Relaxed structures: Im-3m V(111) on P63/mmc WS2(0001)

4 cells of V(111) on 7 of WS2(0001), with [01-1] along [5-4-10]; the film is strained by −0.5% and −0.5% in the plane and +0.9% along its normal. The learned potential PET-MAD placed the film on the substrate, for up to three pairs of terminations. DFT then relaxed up to 6 Å on each side of the interface, with the rest of the substrate held and the rest of the film rigid, and the same atoms of each slab alone.

The strained slab of Im-3m V(111) alone (V56), relaxed in r2SCAN+rVV10:
56
Lattice="-1.5837 8.2292 0 -6.3348 -5.4861 0 0 0 24" pbc="T T F"
V -3.95 0.537 6.694
V -0.781 3.28 6.694
V -4.735 4.655 6.694
V -1.572 7.397 6.694
V -4.741 -1.748 7.431
V -1.573 0.995 7.431
V -5.532 2.367 7.431
V -2.364 5.11 7.432
V -5.528 -4.021 8.087
V -2.361 -1.278 8.087
V -6.32 0.093 8.087
V -3.153 2.836 8.087
V -3.95 0.537 9.019
V -0.782 3.28 9.019
V -4.74 4.652 9.019
V -1.573 7.396 9.019
V -4.743 -1.751 9.86
V -1.576 0.992 9.86
V -5.535 2.364 9.86
V -2.367 5.107 9.86
V -5.54 -4.051 10.724
V -2.373 -1.308 10.724
V -6.332 0.064 10.724
V -3.165 2.807 10.724
V -3.97 0.486 11.619
V -0.802 3.229 11.619
V -4.761 4.601 11.619
V -1.594 7.344 11.619
V -4.767 -1.813 12.427
V -1.6 0.93 12.427
V -5.559 2.302 12.427
V -2.391 5.045 12.427
V -5.557 -4.099 13.275
V -2.389 -1.356 13.275
V -6.349 0.015 13.275
V -3.181 2.758 13.275
V -3.971 0.473 14.149
V -0.804 3.216 14.149
V -4.763 4.587 14.149
V -1.595 7.33 14.149
V -4.762 -1.813 15.032
V -1.594 0.931 15.032
V -5.554 2.302 15.032
V -2.386 5.045 15.032
V -5.549 -4.099 15.975
V -2.382 -1.356 15.975
V -6.341 0.016 15.975
V -3.173 2.759 15.975
V -3.963 0.474 16.565
V -0.795 3.217 16.565
V -4.755 4.589 16.565
V -1.587 7.332 16.565
V -4.756 -1.811 17.356
V -1.589 0.932 17.356
V -5.548 2.303 17.356
V -2.381 5.046 17.356
